Relaxed structures: F-43m GaAs(100) on I4mm Pb2ZrTiO6(110) [perovskite (100)]

2 cells of GaAs(100) on 1 of Pb2ZrTiO6(110), with [001] along [1-11]; the film is strained by +3.7% and +0.6% in the plane and −2.0% along its normal. The learned potential PET-MAD placed the film on the substrate, for up to three pairs of terminations. DFT then relaxed up to 6 Å on each side of the interface, with the rest of the substrate held and the rest of the film rigid, and the same atoms of each slab alone.

The strained slab of F-43m GaAs(100) alone (16 As and 16 Ga atoms), relaxed in r2SCAN+rVV10:
32
Lattice="5.7721 0 0 -0.1768 5.7694 0 0 0 33.6" pbc="T T F"
Ga 0.281 2.619 6.859
As 4.463 0.98 6.998
As 1.871 4.259 6.997
Ga 3.167 2.619 8.473
Ga 0.192 5.504 8.473
As 1.769 1.176 9.903
As 4.566 4.061 9.902
Ga 0.281 2.619 11.259
Ga 3.079 5.503 11.259
As 4.656 1.175 12.667
As 1.681 4.06 12.667
Ga 3.168 2.616 14.033
Ga 0.194 5.501 14.033
As 1.77 1.175 15.437
As 4.567 4.06 15.437
Ga 0.282 2.616 16.802
Ga 3.08 5.501 16.802
As 4.656 1.175 18.206
As 1.681 4.06 18.206
Ga 3.168 2.616 19.571
Ga 0.194 5.501 19.571
As 1.77 1.175 20.975
As 4.567 4.06 20.975
Ga 0.282 2.616 22.341
Ga 3.08 5.501 22.341
As 4.658 1.177 23.737
As 1.678 4.057 23.739
Ga 3.165 2.613 25.136
Ga 0.191 5.501 25.14
As 1.601 1.334 26.638
As 4.725 3.899 26.635
Ga 3.07 5.497 26.695

The interface (16 As, 16 Ga, 30 O, 10 Pb, 5 Ti and 5 Zr atoms), relaxed in r2SCAN+rVV10:
82
Lattice="5.7721 0 0 -0.1768 5.7694 0 0 0 53.76" pbc="T T F"
O 0.216 2.483 6.643
O 3.178 2.519 6.729
Zr 1.514 4.131 6.726
O 0.097 5.491 6.707
O 3.113 5.479 6.651
Ti 4.5 1.241 6.826
Pb 1.519 1.359 8.519
Pb 4.305 4.229 8.494
O 4.66 1.079 8.621
O 1.671 3.965 8.674
Zr 4.483 1.246 10.703
O 0.354 2.541 10.692
O 3.076 2.591 10.654
Ti 1.515 4.126 10.694
O 3.079 5.32 10.688
O 0.221 5.396 10.677
O 1.716 3.934 12.619
O 4.691 1.049 12.737
Pb 1.448 1.395 12.678
Pb 4.246 4.279 12.678
Ti 4.495 1.239 14.687
O 0.276 2.449 14.687
O 3.178 2.515 14.687
Zr 1.508 4.136 14.687
O 3.156 5.418 14.687
O 0.105 5.496 14.687
O 4.691 1.049 16.637
Pb 1.448 1.395 16.696
Pb 4.246 4.279 16.696
O 1.716 3.934 16.755
Zr 4.482 1.251 18.706
O 0.358 2.534 18.706
O 3.08 2.611 18.706
Ti 1.52 4.124 18.706
O 3.074 5.334 18.706
O 0.204 5.4 18.706
Pb 1.449 1.386 20.673
O 1.68 3.938 20.658
Pb 4.295 4.312 20.711
O 4.738 1.012 20.762
Ti 4.472 1.284 22.733
O 0.364 2.367 22.71
O 3.232 2.601 22.672
Zr 1.557 4.086 22.728
O 3.115 5.454 22.729
O 0.062 5.357 22.76
O 4.729 1.041 24.562
Pb 4.328 4.511 24.64
Pb 1.228 1.345 24.73
O 1.697 3.872 24.866
Ga 1.738 3.923 26.757
As 0.23 2.265 27.513
As 3.342 5.494 27.493
Ga 1.873 1.01 28.931
Ga 4.629 3.879 28.922
As 0.314 5.29 30.32
As 3.281 2.418 30.353
Ga 4.78 0.964 31.688
Ga 1.793 3.859 31.696
As 0.403 2.41 33.1
As 3.2 5.294 33.1
Ga 1.89 0.966 34.466
Ga 4.687 3.85 34.466
As 3.289 2.41 35.87
As 0.314 5.294 35.87
Ga 4.776 0.966 37.235
Ga 1.801 3.85 37.235
As 0.403 2.41 38.639
As 3.2 5.294 38.639
Ga 1.89 0.966 40.004
Ga 4.687 3.85 40.004
As 3.289 2.41 41.408
As 0.314 5.294 41.408
Ga 4.776 0.966 42.774
Ga 1.801 3.85 42.774
As 0.405 2.412 44.17
As 3.197 5.291 44.172
Ga 1.887 0.966 45.573
Ga 4.684 3.847 45.569
Ga 4.766 0.962 47.128
As 3.12 2.569 47.071
As 0.472 5.133 47.068

The interface (16 As, 16 Ga, 30 O, 10 Pb, 5 Ti and 5 Zr atoms), relaxed in r2SCAN+rVV10:
82
Lattice="5.7721 0 0 -0.1768 5.7694 0 0 0 57.6" pbc="T T F"
O 4.803 1.557 7.137
Pb 1.294 1.429 7.164
Pb 4.093 3.868 7.239
O 1.717 3.702 7.267
O -0.027 5.159 9.031
Zr 4.496 1.132 9.131
Ti 1.471 4.09 9.09
O 2.817 5.53 9.054
O 0.627 2.264 9.232
O 3.432 2.859 9.189
O 1.743 3.917 11.099
O 4.72 1.108 11.221
Pb 1.432 1.331 11.248
Pb 4.185 4.1 11.193
Ti 4.495 1.239 13.178
O 0.276 2.449 13.178
O 3.178 2.515 13.178
Zr 1.508 4.136 13.178
O 3.156 5.418 13.178
O 0.105 5.496 13.178
O 4.691 1.049 15.128
Pb 1.448 1.395 15.187
O 1.716 3.934 15.246
Pb 4.246 4.279 15.187
Zr 4.482 1.251 17.197
O 0.358 2.534 17.197
O 3.08 2.611 17.197
Ti 1.52 4.124 17.197
O 3.074 5.334 17.197
O 0.204 5.4 17.197
O 1.716 3.934 19.147
Pb 1.448 1.395 19.206
Pb 4.246 4.279 19.206
O 4.691 1.049 19.265
O 3.125 5.437 21.116
Ti 4.443 1.236 21.206
O 3.168 2.515 21.155
Zr 1.522 4.108 21.19
O 0.248 2.439 21.258
O 0.085 5.45 21.345
O 4.513 1.041 23.222
O 1.797 4.01 23.265
Pb 4.426 4.261 23.349
Pb 1.354 1.256 23.356
Ti 1.557 4.1 25.043
O 0.181 5.389 25.046
O 0.207 2.625 25.056
Zr 4.349 1.229 25.225
O 2.944 2.58 25.329
O 2.972 5.341 25.388
As 0.069 2.037 27.68
Ga 0.64 0.493 29.367
Ga 4.277 2.582 29.358
As 2.493 1.514 30.654
As 5.219 4.459 30.667
Ga 1.022 3.036 32
Ga 3.957 0.12 32.082
As 5.385 1.587 33.441
As 2.385 4.447 33.468
Ga 1.081 0.126 34.812
Ga 3.879 3.011 34.812
As 2.481 1.57 36.216
As 5.278 4.454 36.216
Ga 3.967 0.126 37.581
Ga 0.993 3.011 37.581
As 5.367 1.57 38.985
As 2.392 4.454 38.985
Ga 1.081 0.126 40.35
Ga 3.879 3.011 40.35
As 2.481 1.57 41.755
As 5.278 4.454 41.755
Ga 3.967 0.126 43.12
Ga 0.993 3.011 43.12
As 5.367 1.57 44.524
As 2.392 4.454 44.524
Ga 1.065 0.142 45.895
Ga 3.893 2.996 45.887
As 2.483 1.571 47.317
As 5.275 4.45 47.318
Ga 1.345 3.371 48.586
Ga 3.439 5.531 48.584
As 2.348 4.498 50.368

The strained slab of F-43m GaAs(100) alone (16 As and 16 Ga atoms), relaxed in r2SCAN+rVV10:
32
Lattice="5.7721 0 0 -0.1768 5.7694 0 0 0 35.84" pbc="T T F"
As 5.362 1.561 6.529
Ga 0.646 0.483 8.291
Ga 4.253 2.583 8.292
As 2.451 1.532 9.598
As 5.245 4.421 9.599
Ga 3.924 0.079 10.987
Ga 0.982 2.997 10.981
As 5.34 1.538 12.382
As 2.364 4.421 12.407
Ga 1.054 0.094 13.753
Ga 3.852 2.979 13.753
As 2.454 1.538 15.157
As 5.251 4.423 15.157
Ga 3.94 0.094 16.522
Ga 0.966 2.979 16.522
As 5.34 1.538 17.926
As 2.365 4.423 17.926
Ga 1.054 0.094 19.292
Ga 3.852 2.979 19.292
As 2.454 1.538 20.695
As 5.251 4.423 20.695
Ga 3.94 0.094 22.061
Ga 0.966 2.979 22.061
As 5.34 1.538 23.465
As 2.365 4.423 23.465
Ga 1.038 0.11 24.836
Ga 3.866 2.965 24.828
As 2.456 1.539 26.258
As 5.248 4.419 26.259
Ga 1.318 3.339 27.527
Ga 3.412 5.499 27.525
As 2.321 4.466 29.31
